Relaxed crystal structures

Mn3IrC (Pm-3m), relaxed in r2SCAN:
{"group": "Pm-3m", "cell": {"a": 3.914}, "sites": [["Ir", "1a", 0, 0, 0], ["Mn", "3c", 0, 0.5, 0.5], ["C", "1b", 0.5, 0.5, 0.5]]}

TaMn3C (Pm-3m), relaxed in r2SCAN:
{"group": "Pm-3m", "cell": {"a": 3.85}, "sites": [["Ta", "1a", 0, 0, 0], ["Mn", "3c", 0, 0.5, 0.5], ["C", "1b", 0.5, 0.5, 0.5]]}

Mn3CSb (R-3m), relaxed in r2SCAN:
{"group": "R-3m", "cell": {"a": 5.712, "c": 7.362}, "sites": [["Mn", "9d", 0.5, 0, 0.5], ["C", "3a", 0, 0, 0], ["Sb", "3b", 0, 0, 0.5]]}

ReMn3C (Pm-3m), relaxed in r2SCAN:
{"group": "Pm-3m", "cell": {"a": 3.91}, "sites": [["Re", "1a", 0, 0, 0], ["Mn", "3c", 0, 0.5, 0.5], ["C", "1b", 0.5, 0.5, 0.5]]}

LaMn3C (R-3m), relaxed in r2SCAN:
{"group": "R-3m", "cell": {"a": 5.906, "c": 7.691}, "sites": [["La", "3a", 0, 0, 0], ["Mn", "9e", 0.5, 0, 0], ["C", "3b", 0, 0, 0.5]]}

Mn3FeC (Pm-3m), relaxed in r2SCAN:
{"group": "Pm-3m", "cell": {"a": 3.932}, "sites": [["Fe", "1a", 0, 0, 0], ["Mn", "3c", 0, 0.5, 0.5], ["C", "1b", 0.5, 0.5, 0.5]]}
